Relaxed structures from a DFT study of these cases:
- (cyclopentadienyl)tris(dimethylamido)hafnium adsorbed on a full inhibitor layer of butanethiol (bound by BuSH → C4H9S* + ½ H2; 6.1 per nm²) on bare Cu(111)
- the reaction HfCp(NMe2)3 → Hf(C5H5)(NMe2)2* + NMe2* (HfCp(NMe2)3 = (cyclopentadienyl)tris(dimethylamido)hafnium) at a full inhibitor layer of butanethiol (bound by BuSH → C4H9S* + ½ H2; 6.1 per nm²) on bare Cu(111)
- the reaction [C4H9S]* + HfCp(NMe2)3 → NMe2* + [C4H9S]Hf(C5H5)(NMe2)2 (HfCp(NMe2)3 = (cyclopentadienyl)tris(dimethylamido)hafnium) at a full inhibitor layer of butanethiol (bound by BuSH → C4H9S* + ½ H2; 6.1 per nm²) on bare Cu(111)
- the reaction HfCp(NMe2)3 → C11H22HfN3* + H* (by C-H scission; HfCp(NMe2)3 = (cyclopentadienyl)tris(dimethylamido)hafnium) at a full inhibitor layer of butanethiol (bound by BuSH → C4H9S* + ½ H2; 6.1 per nm²) on bare Cu(111)
- (cyclopentadienyl)tris(dimethylamido)hafnium adsorbed on a full inhibitor layer of butanethiol (bound by BuSH → C4H9S* + ½ H2; 6.1 per nm²), less one molecule per cell, on bare Cu(111)
- the reaction HfCp(NMe2)3 → C11H22HfN3* + H* (by C-H scission; HfCp(NMe2)3 = (cyclopentadienyl)tris(dimethylamido)hafnium) at a full inhibitor layer of butanethiol (bound by BuSH → C4H9S* + ½ H2; 6.1 per nm²), less one molecule per cell, on bare Cu(111)
- the reaction [C4H9S]* + HfCp(NMe2)3 → NMe2* + [C4H9S]Hf(C5H5)(NMe2)2 (HfCp(NMe2)3 = (cyclopentadienyl)tris(dimethylamido)hafnium) at a full inhibitor layer of butanethiol (bound by BuSH → C4H9S* + ½ H2; 6.1 per nm²), less one molecule per cell, on bare Cu(111)
- the reaction HfCp(NMe2)3 → Hf(C5H5)(NMe2)2* + NMe2* (HfCp(NMe2)3 = (cyclopentadienyl)tris(dimethylamido)hafnium) at a full inhibitor layer of butanethiol (bound by BuSH → C4H9S* + ½ H2; 6.1 per nm²), less one molecule per cell, on bare Cu(111)

They can include metastable forms and reference structures, such as a clean host or a free molecule. Learned potentials proposed many of the starting structures, and made any amorphous part.

A slab (C43Cu108H95HfN3S8), relaxed in r2SCAN+rVV10 with the first 54 atoms held:
258
Lattice="13.0813 0 0 -6.5407 11.3288 0 0 0 32.5" pbc="T T F"
Cu 2.907 0 6
Cu 7.267 0 6
Cu 11.628 0 6
Cu 0.727 1.259 6
Cu 5.087 1.259 6
Cu 9.448 1.259 6
Cu -1.454 2.518 6
Cu 2.907 2.518 6
Cu 7.267 2.518 6
Cu 0.727 3.776 6
Cu 5.087 3.776 6
Cu 9.448 3.776 6
Cu -1.454 5.035 6
Cu 2.907 5.035 6
Cu 7.267 5.035 6
Cu -3.634 6.294 6
Cu 0.727 6.294 6
Cu 5.087 6.294 6
Cu -1.454 7.553 6
Cu 2.907 7.553 6
Cu 7.267 7.553 6
Cu -3.634 8.811 6
Cu 0.727 8.811 6
Cu 5.087 8.811 6
Cu -5.814 10.07 6
Cu -1.453 10.07 6
Cu 2.907 10.07 6
Cu 1.454 0 8.056
Cu 5.814 0 8.056
Cu 10.174 0 8.056
Cu -0.727 1.259 8.056
Cu 3.634 1.259 8.056
Cu 7.994 1.259 8.056
Cu 1.454 2.518 8.056
Cu 5.814 2.518 8.056
Cu 10.174 2.518 8.056
Cu -0.727 3.776 8.056
Cu 3.634 3.776 8.056
Cu 7.994 3.776 8.056
Cu -2.907 5.035 8.056
Cu 1.454 5.035 8.056
Cu 5.814 5.035 8.056
Cu -0.727 6.294 8.056
Cu 3.634 6.294 8.056
Cu 7.994 6.294 8.056
Cu -2.907 7.553 8.056
Cu 1.454 7.553 8.056
Cu 5.814 7.553 8.056
Cu -5.087 8.811 8.056
Cu -0.727 8.811 8.056
Cu 3.634 8.811 8.056
Cu -2.907 10.07 8.056
Cu 1.454 10.07 8.056
Cu 5.814 10.07 8.056
Cu 2.166 1.247 10.134
Cu 6.526 1.242 10.112
Cu 10.88 1.272 10.126
Cu -0.028 2.506 10.095
Cu 4.359 2.522 10.107
Cu 8.72 2.534 10.085
Cu 2.163 3.75 10.095
Cu 6.535 3.777 10.113
Cu 10.874 3.757 10.147
Cu -0.054 5.017 10.111
Cu 4.349 5.01 10.097
Cu 8.732 5.015 10.056
Cu -2.168 6.301 10.099
Cu 2.177 6.3 10.092
Cu 6.547 6.252 10.125
Cu -0.012 7.545 10.083
Cu 4.365 7.511 10.116
Cu 8.708 7.55 10.082
Cu -2.192 8.801 10.129
Cu 2.188 8.807 10.116
Cu 6.512 8.8 10.115
Cu -4.367 10.071 10.104
Cu 0.005 10.076 10.113
Cu 4.356 10.063 10.088
Cu -2.18 11.299 10.106
Cu 2.184 11.324 10.114
Cu 6.544 11.311 10.104
Cu 5.065 1.248 12.136
Cu 9.45 1.307 12.121
Cu 7.238 2.528 12.059
Cu 0.701 3.809 12.111
Cu 2.87 5.028 12.087
Cu -3.622 6.35 12.052
Cu 0.71 6.259 12.106
Cu 7.206 7.48 12.102
Cu -3.618 8.808 12.136
Cu 0.75 8.776 12.098
Cu 5.035 8.787 12.149
Cu -3.631 11.267 12.143
Cu 5.062 11.308 12.095
Cu 0.746 1.276 12.156
Cu -1.462 2.573 12.194
Cu 2.886 2.606 12.16
Cu 5.102 3.766 12.207
Cu -1.488 5.028 12.215
Cu 7.482 4.952 12.159
Cu 5.079 6.255 12.162
Cu -1.406 7.521 12.198
Cu 2.882 7.463 12.188
Cu -1.392 10.077 12.183
Cu 2.907 10.106 12.17
Cu 7.219 10.083 12.163
Cu 0.737 11.297 12.185
S 9.63 4.707 13.56
S 3.524 1.272 13.902
S -0.651 1.362 13.944
S 8.044 1.35 13.934
S -5.068 8.841 13.873
S 5.676 5.045 14.023
S 3.446 8.825 13.985
S -1.475 8.81 14.06
H 2.837 5.353 14.234
Cu 7.228 3.449 14.396
H -2.836 6.613 14.895
H 0.8 9.095 14.922
H 9.9 0.274 15.01
H 5.427 2.112 15.133
H 2.976 3.849 15.122
C 9.773 5.655 15.127
H 5.51 8.174 15.081
H 5.285 9.926 15.1
H 5.288 0.349 15.243
C 3.114 4.93 15.215
H 0.154 7.473 15.197
C -0.084 8.539 15.243
H -3.734 10.322 15.195
C 9.21 1.051 15.343
C 4.728 1.287 15.305
H 1.295 1.713 15.313
H 0.262 3.153 15.286
C 4.781 8.968 15.263
C 0.264 2.066 15.399
C -4.649 9.769 15.414
H 9.762 1.986 15.455
C 4.568 5.247 15.495
H 8.748 5.837 15.461
H -5.463 10.483 15.577
H -1.507 4.694 15.795
H 4.69 6.289 15.8
H 7.407 3.544 15.942
H 1.146 5.164 16.034
H 2.122 6.614 16.086
C -2.519 4.891 16.172
C 2.158 5.531 16.243
H 10.086 3.918 16.346
H 5.007 4.605 16.263
H -3.649 8.145 16.376
H 1.541 10.97 16.494
H 12.518 0.53 16.639
C 8.457 0.667 16.597
C 4.017 1.449 16.634
H 3.42 2.368 16.618
C -4.478 8.825 16.586
C -0.545 8.944 16.636
H 7.587 1.322 16.705
C -0.384 1.612 16.693
H 3.549 7.98 16.722
H 7.712 8.197 16.685
C 4.171 8.879 16.65
H -0.56 10.036 16.715
H 3.311 0.626 16.779
H 11.713 2.078 16.796
H -1.583 8.623 16.773
H 3.495 9.725 16.805
H -2.04 6.66 17.295
C -2.447 5.661 17.485
H 5.694 2.337 17.64
H 0.336 7.263 17.633
H 5.854 7.95 17.591
H 5.904 9.696 17.635
H 10.281 0.279 17.698
C 2.537 5.237 17.688
H 1.337 8.697 17.667
C 5.231 8.838 17.743
H 5.601 0.594 17.815
C 9.323 0.788 17.848
H 1.455 1.47 17.797
C 4.996 1.508 17.803
H 6.79 5.398 17.75
C 0.301 8.351 17.756
C 0.463 1.912 17.926
H 2.618 4.161 17.866
H 3.508 5.679 17.927
H 9.614 5.817 17.858
C -4.223 9.568 17.896
H -3.237 10.045 17.856
H 9.573 1.844 18.002
H 0.619 2.992 18.009
H -4.951 10.383 18.003
H 7.801 3.425 18.176
H -0.563 4.878 18.198
H 1.804 5.641 18.391
C -1.599 4.964 18.537
H -1.961 3.95 18.729
C 6.355 5.395 18.747
H 5.562 6.089 18.996
H -3.559 7.853 19.043
H 1.919 10.478 18.968
C 8.637 0.221 19.082
C 4.298 1.673 19.145
C -4.3 8.653 19.109
C -0.26 8.687 19.132
C 4.645 8.816 19.147
H 12.787 0.295 19.161
H 7.663 0.691 19.249
C -0.166 1.381 19.209
H 3.707 2.592 19.165
C 7.901 3.696 19.235
H 7.798 8.177 19.174
H 3.618 0.838 19.347
H 3.947 7.981 19.269
H -1.257 8.256 19.256
H -0.354 9.769 19.267
H 11.926 1.817 19.376
H 8.839 4.245 19.365
H 4.093 9.733 19.359
H -1.595 5.507 19.485
N 6.77 4.531 19.658
H 7.945 2.789 19.837
H 0.373 8.302 19.936
H 5.43 8.719 19.902
H 9.243 0.365 19.979
H 5.022 1.724 19.963
H -4.124 9.196 20.041
H 0.451 1.606 20.081
H 3.672 5.099 20.072
H 8.394 6.364 20.711
C 3.951 5.039 21.113
H 4.869 7.033 21.509
H 3.317 2.983 21.655
Hf 6.29 4.253 21.726
H -3.313 6.074 21.791
C 8.687 6.274 21.758
H 8.308 1.034 21.895
C 4.579 6.057 21.871
H 6.007 0.346 22.009
C 3.765 3.919 21.951
H 8.761 2.714 22.232
H 8.526 7.251 22.238
N 6.682 2.325 22.299
N 7.941 5.219 22.412
H 4.76 1.487 22.521
C 8.067 1.916 22.502
C 5.809 1.222 22.644
C 4.289 4.234 23.228
C 4.79 5.559 23.181
H 8.25 1.646 23.553
H 5.962 0.902 23.686
C 8.327 5.081 23.802
H 9.39 4.816 23.897
H 5.255 6.094 23.996
H 4.311 3.577 24.085
H 7.748 4.291 24.291
H 8.17 6.013 24.367

A slab (C43Cu108H95HfN3S8, net moment 0.8 μB), relaxed in r2SCAN+rVV10 with the first 54 atoms held:
258
Lattice="13.0813 0 0 -6.5407 11.3288 0 0 0 32.5" pbc="T T F"
Cu 2.907 0 6
Cu 7.267 0 6
Cu 11.628 0 6
Cu 0.727 1.259 6
Cu 5.087 1.259 6
Cu 9.448 1.259 6
Cu -1.454 2.518 6
Cu 2.907 2.518 6
Cu 7.267 2.518 6
Cu 0.727 3.776 6
Cu 5.087 3.776 6
Cu 9.448 3.776 6
Cu -1.454 5.035 6
Cu 2.907 5.035 6
Cu 7.267 5.035 6
Cu -3.634 6.294 6
Cu 0.727 6.294 6
Cu 5.087 6.294 6
Cu -1.454 7.553 6
Cu 2.907 7.553 6
Cu 7.267 7.553 6
Cu -3.634 8.811 6
Cu 0.727 8.811 6
Cu 5.087 8.811 6
Cu -5.814 10.07 6
Cu -1.453 10.07 6
Cu 2.907 10.07 6
Cu 1.454 0 8.056
Cu 5.814 0 8.056
Cu 10.174 0 8.056
Cu -0.727 1.259 8.056
Cu 3.634 1.259 8.056
Cu 7.994 1.259 8.056
Cu 1.454 2.518 8.056
Cu 5.814 2.518 8.056
Cu 10.174 2.518 8.056
Cu -0.727 3.776 8.056
Cu 3.634 3.776 8.056
Cu 7.994 3.776 8.056
Cu -2.907 5.035 8.056
Cu 1.454 5.035 8.056
Cu 5.814 5.035 8.056
Cu -0.727 6.294 8.056
Cu 3.634 6.294 8.056
Cu 7.994 6.294 8.056
Cu -2.907 7.553 8.056
Cu 1.454 7.553 8.056
Cu 5.814 7.553 8.056
Cu -5.087 8.811 8.056
Cu -0.727 8.811 8.056
Cu 3.634 8.811 8.056
Cu -2.907 10.07 8.056
Cu 1.454 10.07 8.056
Cu 5.814 10.07 8.056
Cu 2.16 1.248 10.142
Cu 6.522 1.236 10.106
Cu 10.885 1.262 10.136
Cu -0.029 2.51 10.087
Cu 4.356 2.525 10.115
Cu 8.72 2.531 10.08
Cu 2.169 3.747 10.095
Cu 6.53 3.777 10.104
Cu 10.87 3.756 10.13
Cu -0.051 5.023 10.11
Cu 4.353 5.016 10.102
Cu 8.73 5.015 10.058
Cu -2.17 6.299 10.102
Cu 2.176 6.298 10.097
Cu 6.551 6.261 10.14
Cu 4.368 7.512 10.109
Cu 8.715 7.534 10.079
Cu -0.002 7.552 10.087
Cu -2.189 8.795 10.124
Cu 2.18 8.804 10.139
Cu 6.526 8.797 10.138
Cu -4.365 10.069 10.096
Cu 0.013 10.066 10.112
Cu 4.364 10.066 10.092
Cu -2.192 11.318 10.082
Cu 2.182 11.324 10.112
Cu 6.543 11.309 10.102
Cu 7.235 2.519 12.042
Cu 5.066 1.248 12.137
Cu 9.458 1.305 12.118
Cu 0.713 3.808 12.109
Cu 7.473 4.937 12.144
Cu 2.88 5.011 12.098
Cu 0.717 6.248 12.107
Cu -3.613 6.317 12.074
Cu 7.259 7.463 12.141
Cu -3.622 8.787 12.127
Cu 5.068 8.775 12.146
Cu -1.455 10.102 12.097
Cu 2.921 10.116 12.146
Cu -3.643 11.267 12.145
Cu 5.089 11.289 12.134
Cu 0.722 1.292 12.154
Cu -1.461 2.601 12.171
Cu 2.879 2.582 12.18
Cu 5.097 3.761 12.212
Cu -1.482 5.022 12.2
Cu 5.096 6.254 12.175
Cu 2.897 7.44 12.174
Cu -1.433 7.503 12.187
Cu 0.756 8.783 12.169
Cu -5.831 10.107 12.164
Cu 0.728 11.295 12.178
S 9.666 4.655 13.572
S 3.598 1.207 13.92
S 8.052 1.335 13.917
S 12.292 1.292 13.916
S -0.687 8.725 13.947
S -5.085 8.817 13.889
S 3.491 8.809 13.925
S 5.699 5.025 14.027
Cu 7.292 3.457 14.354
H 2.827 5.198 14.389
H -2.506 6.415 14.928
H 9.807 0.145 15.026
H 5.466 8.105 15.128
H 1.142 0.744 15.249
H 3.144 3.656 15.154
C -3.147 5.557 15.151
H 5.233 9.851 15.218
H -3.451 10.035 15.165
H 5.362 0.247 15.252
H 5.426 2.017 15.276
H 0.8 2.477 15.286
C 3.195 4.736 15.32
H 0.067 6.896 15.316
H 1.258 8.214 15.277
H -3.237 8.291 15.326
C 4.723 8.887 15.302
C -3.974 9.092 15.342
C 9.162 0.963 15.352
C 4.759 1.152 15.363
C 0.348 1.485 15.369
C 0.197 7.979 15.396
H 9.771 1.859 15.48
C 4.636 5.144 15.543
H 8.953 5.918 15.474
H -1.549 4.298 15.826
H 7.447 3.529 15.892
H 4.713 6.184 15.868
C -2.511 4.669 16.204
H 5.147 4.507 16.268
H 1.278 4.704 16.279
H 9.928 3.797 16.374
C 2.258 5.167 16.45
H 2.092 6.245 16.372
H 1.37 10.959 16.462
C 8.368 0.619 16.592
H 3.438 7.79 16.627
H 7.636 8.229 16.637
C 4.015 8.721 16.635
C -4.776 9.096 16.628
H 3.316 0.314 16.715
H 12.199 0.31 16.667
C 3.99 1.175 16.671
C -0.41 1.299 16.669
H 7.555 1.342 16.709
H 11.855 2.026 16.734
H 3.346 2.061 16.702
H -1.443 8.311 16.732
C -0.372 8.526 16.691
H -0.291 9.619 16.692
H -5.423 9.982 16.652
H 3.283 9.525 16.763
H -1.751 6.341 17.31
C -2.302 5.419 17.515
H 5.7 7.875 17.644
H 10.133 0.033 17.701
H 5.572 0.287 17.821
C 9.233 0.638 17.849
H 1.333 0.734 17.798
H 5.589 2.037 17.829
C 4.992 8.695 17.803
H 5.593 9.61 17.799
H -3.103 9.82 17.785
C 4.922 1.167 17.879
C 0.491 1.426 17.895
H 0.932 2.429 17.921
C 2.749 4.844 17.855
H -3.279 5.721 17.914
H 0.342 6.869 17.874
C 0.311 7.963 17.936
H -3.363 8.097 17.894
C -3.886 9.058 17.868
H 9.591 1.661 18.016
H 7.899 3.521 17.966
H 2.996 3.785 17.964
H 7.483 5.973 18.048
H 1.356 8.292 17.958
H 3.652 5.414 18.091
H -0.604 4.241 18.169
H 5.882 5.244 18.208
C -1.561 4.601 18.56
H 1.995 5.093 18.607
C 6.734 5.637 18.775
H -2.154 3.731 18.854
H 1.625 10.427 18.933
C 8.477 0.137 19.07
C 7.883 3.586 19.052
H 12.399 0.147 19.201
H 7.575 0.729 19.245
C -0.251 1.153 19.198
C 4.179 1.161 19.209
H 3.711 7.62 19.187
C -0.403 8.377 19.218
C 4.311 8.534 19.154
C -4.655 9.256 19.167
H -5.218 10.192 19.154
H 3.53 0.287 19.3
H -1.071 1.859 19.34
H 3.548 2.049 19.317
H 6.397 6.503 19.347
H -1.409 7.951 19.252
H 7.715 8.444 19.336
H -0.507 9.463 19.281
H 3.643 9.372 19.361
H -1.354 5.185 19.461
H 8.332 2.818 19.667
N 7.287 4.626 19.666
H 9.093 0.183 19.973
H 4.879 1.143 20.049
H 5.045 8.487 19.963
H -3.977 9.29 20.023
H 0.415 1.233 20.061
H 0.135 8.038 20.107
H 4.277 5.571 20.414
H -3.406 7.09 20.607
H 9.617 5.347 20.873
C 4.638 5.397 21.416
C -3.524 6.317 21.379
H 4.436 3.189 21.618
Hf 7.095 4.874 21.753
H 8.212 1.237 21.901
H 6.605 1.953 21.859
C 4.723 4.135 22.055
H -2.662 6.385 22.058
N 8.299 6.464 22.103
H 5.186 7.434 22.121
H -4.73 8.573 22.135
C 5.111 6.375 22.317
C 7.551 1.953 22.408
N 8.14 3.277 22.443
H 10.14 2.617 22.592
C 8.254 7.717 22.817
C 9.42 3.26 23.119
H 9.841 4.263 23.179
H 7.357 1.563 23.419
C 5.244 4.335 23.355
H 7.315 7.822 23.359
C 5.496 5.719 23.513
H -4.006 7.79 23.545
H 9.327 2.871 24.144
H 5.438 3.566 24.087
H 5.906 6.188 24.395
